Relaxed structures: I41/amd TiO2(112) on Fm-3m BaSe(100)

4 cells of TiO2(112) on 5 of BaSe(100), with [11-1] along [01-3]; the film is strained by −2.4% and −4.3% in the plane and +3.7% along its normal. The learned potential PET-MAD placed the film on the substrate, for up to three pairs of terminations. DFT then relaxed up to 6 Å on each side of the interface, with the rest of the substrate held and the rest of the film rigid, and the same atoms of each slab alone.

The interface (30 Ba, 128 O, 30 Se and 64 Ti atoms), relaxed in r2SCAN+rVV10:
252
Lattice="4.6734 9.3468 0 -9.3468 4.6734 0 0 0 51.2" pbc="T T F"
Se 0.002 0.005 6.631
Se -4.672 4.679 6.631
Se 0.002 4.679 6.631
Se -4.672 9.352 6.631
Se 0.002 9.352 6.631
Ba -2.334 2.34 6.654
Ba -7.008 7.014 6.654
Ba -2.334 7.014 6.654
Ba 2.339 7.014 6.654
Ba -2.334 11.687 6.654
Ba 0.003 0.005 9.883
Se -2.335 2.343 9.889
Ba -4.67 4.679 9.883
Ba 0.003 4.679 9.883
Se -7.008 7.017 9.889
Se -2.335 7.017 9.889
Se 2.338 7.017 9.889
Ba -4.67 9.352 9.883
Ba 0.003 9.352 9.883
Se -2.335 11.69 9.889
Se 0 0 13.204
Ba -2.337 2.337 13.204
Se -4.673 4.673 13.204
Se 0 4.673 13.204
Ba -7.01 7.01 13.204
Ba -2.337 7.01 13.204
Ba 2.337 7.01 13.204
Se -4.673 9.347 13.204
Se 0 9.347 13.204
Ba -2.337 11.684 13.204
Ba 0 0 16.508
Se -2.337 2.337 16.508
Ba -4.673 4.673 16.508
Ba 0 4.673 16.508
Se -7.01 7.01 16.508
Se -2.337 7.01 16.508
Se 2.337 7.01 16.508
Ba -4.673 9.347 16.508
Ba 0 9.347 16.508
Se -2.337 11.684 16.508
Ba -2.313 2.316 19.806
Se -4.655 4.646 19.827
Se -0.016 4.696 19.833
Ba -7.003 7.006 19.779
Ba 2.328 7.011 19.83
Se -0.011 9.341 19.824
Se -4.652 13.984 19.814
Ba -2.362 7.027 19.875
Se -4.683 9.358 19.867
Ba -2.332 11.659 19.86
Se -6.959 6.91 22.926
Se -2.169 2.328 23.016
Ba -4.599 4.592 23.113
Ba -0.023 4.706 23.118
Se 2.231 7.047 23.095
Ba -4.595 13.979 23.105
Se -2.489 7.032 23.245
Ba 0.008 9.377 23.157
Se -2.28 11.594 23.23
Ba -4.8 9.32 23.258
O -0.921 8.517 25.643
O -3.534 3.948 25.727
O -1.031 5.578 25.749
O 1.003 10.4 25.692
O -5.499 10.782 25.676
O -3.879 12.972 25.663
O -5.845 8.136 25.775
O -8.233 6.431 25.854
Ti -1.708 7.167 26.55
Ti -4.149 2.558 26.719
Ti -1.932 4.327 26.717
Ti -6.601 6.779 26.725
Ti -4.159 11.5 26.726
Ti -8.845 5.034 26.827
Ti 0.468 9.051 26.789
Ti -6.367 9.626 26.803
O -2.553 5.624 27.729
O -2.742 2.772 27.789
O -7.377 5.156 27.815
O -0.437 7.449 27.813
O -5.426 3.352 27.942
O 1.558 5.681 27.909
O -5.153 6.157 27.926
O -7.143 7.993 27.892
O -3.053 8.028 27.877
O 1.875 8.422 27.923
O -0.165 10.279 27.897
O -2.772 10.805 27.869
O -4.798 12.653 27.942
O -0.836 1.017 27.975
O -0.507 3.792 27.967
O -5.101 9.957 27.977
Ti -3.597 6.562 29.029
Ti -1.378 2.494 29.111
Ti 1.034 4.198 29.087
Ti -6.008 4.847 29.089
Ti 0.946 7.14 29.065
Ti 3.376 8.841 29.125
Ti -3.658 9.471 29.061
Ti -1.285 11.23 29.092
O 0.231 2.702 30.085
O -4.418 5.062 30.068
O 0.293 5.611 30.092
O 2.56 7.372 30.09
O -4.376 7.953 30.05
O -2.098 9.745 30.081
O 2.595 10.283 30.105
O -2.074 12.639 30.075
O -2.356 3.372 30.476
O -7.008 5.71 30.483
O -2.307 6.266 30.455
O -0.015 8.042 30.471
O -7.007 8.621 30.497
O -4.642 10.37 30.526
O -0.003 10.977 30.507
O -4.685 13.319 30.524
Ti -3.004 1.834 31.496
Ti -7.678 4.171 31.496
Ti -3.155 4.832 31.498
Ti -0.668 6.507 31.496
Ti -7.829 7.169 31.498
Ti -5.341 8.844 31.496
Ti -0.819 9.505 31.498
Ti -5.492 11.842 31.498
O -3.78 3.278 32.524
O -1.531 5.071 32.519
O -8.454 5.614 32.524
O -6.205 7.408 32.519
O -1.444 7.951 32.524
O 0.805 9.744 32.519
O -6.117 10.288 32.524
O -3.868 12.081 32.519
O -1.729 1.55 32.892
O 0.52 3.344 32.888
O -6.402 3.887 32.892
O -4.154 5.681 32.888
O 0.608 6.224 32.892
O 2.857 8.018 32.888
O -4.065 8.56 32.892
O -1.817 10.354 32.888
Ti -0.106 1.789 33.916
Ti -4.779 4.126 33.916
Ti -0.257 4.787 33.917
Ti 2.231 6.463 33.916
Ti -4.931 7.124 33.917
Ti -2.443 8.799 33.916
Ti 2.08 9.46 33.917
Ti -2.594 11.797 33.917
O -0.882 3.233 34.943
O 1.367 5.026 34.938
O -5.555 5.569 34.943
O -3.306 7.363 34.938
O 1.455 7.906 34.943
O 3.704 9.699 34.938
O -3.219 10.243 34.943
O -0.969 12.036 34.938
O -3.504 3.842 35.311
O -1.255 5.636 35.307
O -8.177 6.179 35.311
O -5.929 7.972 35.307
O -1.167 8.515 35.311
O 1.081 10.309 35.307
O -5.84 10.852 35.311
O -3.592 12.646 35.307
Ti -4.369 2.405 36.337
Ti -1.881 4.081 36.335
Ti -9.042 4.742 36.337
Ti -6.554 6.418 36.335
Ti -2.032 7.079 36.337
Ti 0.456 8.754 36.335
Ti -6.705 9.415 36.337
Ti -4.218 11.091 36.335
O -2.744 2.644 37.358
O -7.418 4.981 37.358
O -2.657 5.524 37.363
O -0.408 7.318 37.358
O -7.33 7.861 37.363
O -5.081 9.654 37.358
O -0.32 10.198 37.363
O -4.994 12.535 37.363
O -0.694 0.917 37.727
O -5.367 3.254 37.727
O -0.605 3.797 37.731
O 1.643 5.591 37.727
O -5.279 6.134 37.731
O -3.03 7.927 37.727
O 1.731 8.47 37.731
O -2.942 10.807 37.731
Ti -1.47 2.36 38.756
Ti 1.017 4.036 38.755
Ti -6.144 4.697 38.756
Ti -3.656 6.373 38.755
Ti 0.866 7.034 38.756
Ti 3.354 8.709 38.755
Ti -3.807 9.37 38.756
Ti -1.319 11.046 38.755
O 0.177 2.607 39.773
O -4.496 4.944 39.773
O 0.227 5.504 39.774
O 2.514 7.281 39.773
O -4.447 7.84 39.774
O -2.16 9.618 39.773
O 2.563 10.177 39.774
O -2.11 12.514 39.774
O -2.433 3.255 40.132
O -7.107 5.592 40.132
O -2.363 6.142 40.134
O -0.096 7.929 40.132
O -7.037 8.479 40.134
O -4.77 10.265 40.132
O -0.027 10.816 40.134
O -4.7 13.152 40.134
Ti -3.137 1.719 41.156
Ti -7.81 4.056 41.156
Ti -3.169 4.657 41.159
Ti -0.8 6.393 41.156
Ti -7.842 6.993 41.159
Ti -5.473 8.729 41.156
Ti -0.832 9.33 41.159
Ti -5.505 11.667 41.159
O -3.8 3.184 42.246
O -1.6 5.004 42.247
O -8.474 5.52 42.246
O -6.273 7.341 42.247
O -1.464 7.857 42.246
O 0.737 9.678 42.247
O -6.137 10.194 42.246
O -3.937 12.015 42.247
O -1.777 1.497 42.459
O 0.508 3.274 42.458
O -6.45 3.834 42.459
O -4.165 5.61 42.458
O 0.56 6.17 42.459
O 2.845 7.947 42.458
O -4.113 8.507 42.459
O -1.829 10.284 42.458
Ti -0.377 1.687 43.526
Ti -5.051 4.024 43.526
Ti -0.178 4.509 43.527
Ti 1.959 6.361 43.526
Ti -4.851 6.846 43.527
Ti -2.714 8.697 43.526
Ti 2.159 9.182 43.527
Ti -2.515 11.519 43.527
O -0.885 3.197 44.531
O 1.332 5.013 44.535
O -5.558 5.534 44.531
O -3.342 7.35 44.535
O 1.452 7.871 44.531
O 3.669 9.687 44.535
O -3.221 10.207 44.531
O -1.005 12.023 44.535

The strained slab of I41/amd TiO2(112) alone (128 O and 64 Ti atoms), relaxed in r2SCAN+rVV10:
192
Lattice="4.6734 9.3468 0 -9.3468 4.6734 0 0 0 32" pbc="T T F"
O -3.432 3.91 6.599
O -1.237 5.732 6.597
O -8.106 6.247 6.6
O -5.911 8.069 6.597
O -1.096 8.583 6.6
O 1.099 10.405 6.598
O -5.769 10.92 6.6
O -3.574 12.742 6.597
Ti -4.084 2.563 7.594
Ti -1.92 4.402 7.593
Ti -8.757 4.9 7.594
Ti -6.593 6.739 7.593
Ti -1.747 7.237 7.594
Ti 0.417 9.075 7.594
Ti -6.42 9.573 7.594
Ti -4.256 11.412 7.594
O -2.717 2.764 8.701
O -7.391 5.101 8.701
O -2.574 5.614 8.705
O -0.38 7.437 8.701
O -7.248 7.951 8.705
O -5.054 9.774 8.7
O -0.237 10.288 8.705
O -4.911 12.624 8.705
O -0.708 1.028 8.837
O -5.381 3.365 8.837
O -0.498 3.844 8.836
O 1.629 5.701 8.837
O -5.171 6.181 8.836
O -3.044 8.038 8.837
O 1.839 8.518 8.836
O -2.835 10.854 8.836
Ti -1.336 2.502 9.959
Ti 1.056 4.226 9.957
Ti -6.009 4.839 9.959
Ti -3.617 6.563 9.957
Ti 1.001 7.175 9.959
Ti 3.393 8.9 9.957
Ti -3.673 9.512 9.959
Ti -1.28 11.237 9.957
O 0.244 2.739 10.974
O -4.429 5.076 10.974
O 0.298 5.633 10.975
O 2.58 7.413 10.975
O -4.375 7.97 10.975
O -2.093 9.75 10.974
O 2.635 10.307 10.975
O -2.038 12.643 10.975
O -2.337 3.385 11.354
O -7.01 5.722 11.354
O -2.312 6.295 11.358
O 0 8.059 11.355
O -6.985 8.632 11.358
O -4.674 10.395 11.354
O 0.025 10.969 11.358
O -4.649 13.306 11.358
Ti -2.993 1.85 12.366
Ti -7.667 4.186 12.366
Ti -3.144 4.848 12.368
Ti -0.657 6.523 12.366
Ti -7.818 7.184 12.368
Ti -5.33 8.86 12.366
Ti -0.808 9.521 12.368
Ti -5.481 11.858 12.368
O -3.769 3.293 13.393
O -1.52 5.087 13.389
O -8.443 5.63 13.393
O -6.194 7.423 13.389
O -1.433 7.967 13.393
O 0.817 9.76 13.389
O -6.106 10.304 13.393
O -3.857 12.097 13.389
O -1.718 1.566 13.761
O 0.531 3.36 13.757
O -6.391 3.903 13.761
O -4.143 5.697 13.757
O 0.619 6.239 13.761
O 2.868 8.033 13.757
O -4.054 8.576 13.761
O -1.806 10.37 13.757
Ti -0.095 1.805 14.785
Ti -4.768 4.141 14.785
Ti -0.246 4.803 14.787
Ti 2.242 6.478 14.785
Ti -4.919 7.139 14.787
Ti -2.432 8.815 14.785
Ti 2.091 9.476 14.787
Ti -2.583 11.813 14.787
O -0.871 3.248 15.813
O 1.378 5.042 15.808
O -5.544 5.585 15.813
O -3.295 7.378 15.808
O 1.466 7.922 15.813
O 3.715 9.715 15.808
O -3.208 10.259 15.813
O -0.958 12.052 15.808
O -3.493 3.858 16.181
O -1.244 5.651 16.177
O -8.166 6.194 16.181
O -5.918 7.988 16.177
O -1.156 8.531 16.181
O 1.093 10.325 16.177
O -5.829 10.868 16.181
O -3.581 12.662 16.177
Ti -4.358 2.421 17.206
Ti -1.87 4.096 17.205
Ti -9.031 4.758 17.206
Ti -6.543 6.433 17.205
Ti -2.021 7.094 17.206
Ti 0.467 8.77 17.205
Ti -6.694 9.431 17.206
Ti -4.207 11.107 17.205
O -2.733 2.66 18.227
O -7.407 4.997 18.227
O -2.646 5.54 18.232
O -0.397 7.333 18.227
O -7.319 7.877 18.232
O -5.07 9.67 18.227
O -0.309 10.214 18.232
O -4.983 12.55 18.232
O -0.682 0.933 18.596
O -5.356 3.27 18.596
O -0.594 3.813 18.6
O 1.654 5.606 18.596
O -5.268 6.149 18.6
O -3.019 7.943 18.596
O 1.742 8.486 18.6
O -2.931 10.823 18.6
Ti -1.459 2.376 19.626
Ti 1.028 4.052 19.624
Ti -6.133 4.713 19.626
Ti -3.645 6.388 19.624
Ti 0.877 7.049 19.626
Ti 3.365 8.725 19.624
Ti -3.796 9.386 19.626
Ti -1.308 11.062 19.624
O 0.188 2.623 20.642
O -4.485 4.96 20.642
O 0.238 5.519 20.643
O 2.525 7.297 20.642
O -4.436 7.856 20.643
O -2.149 9.633 20.642
O 2.575 10.193 20.643
O -2.099 12.529 20.643
O -2.422 3.271 21.002
O -7.096 5.608 21.002
O -2.352 6.158 21.004
O -0.085 7.944 21.002
O -7.026 8.495 21.004
O -4.759 10.281 21.002
O -0.016 10.831 21.004
O -4.689 13.168 21.004
Ti -3.126 1.735 22.025
Ti -7.799 4.072 22.025
Ti -3.158 4.672 22.028
Ti -0.789 6.408 22.025
Ti -7.831 7.009 22.028
Ti -5.462 8.745 22.025
Ti -0.821 9.346 22.028
Ti -5.494 11.682 22.028
O -3.789 3.199 23.116
O -1.589 5.02 23.116
O -8.463 5.536 23.116
O -6.262 7.357 23.116
O -1.453 7.873 23.116
O 0.748 9.694 23.116
O -6.126 10.21 23.116
O -3.925 12.03 23.116
O -1.766 1.513 23.328
O 0.519 3.289 23.328
O -6.439 3.849 23.328
O -4.154 5.626 23.328
O 0.571 6.186 23.328
O 2.856 7.963 23.328
O -4.102 8.523 23.328
O -1.818 10.3 23.328
Ti -0.366 1.703 24.395
Ti -5.04 4.04 24.395
Ti -0.167 4.525 24.397
Ti 1.97 6.376 24.395
Ti -4.84 6.861 24.397
Ti -2.703 8.713 24.395
Ti 2.17 9.198 24.397
Ti -2.504 11.535 24.397
O -0.874 3.213 25.401
O 1.343 5.029 25.404
O -5.547 5.55 25.401
O -3.331 7.366 25.404
O 1.463 7.886 25.401
O 3.679 9.702 25.404
O -3.21 10.223 25.401
O -0.994 12.039 25.404
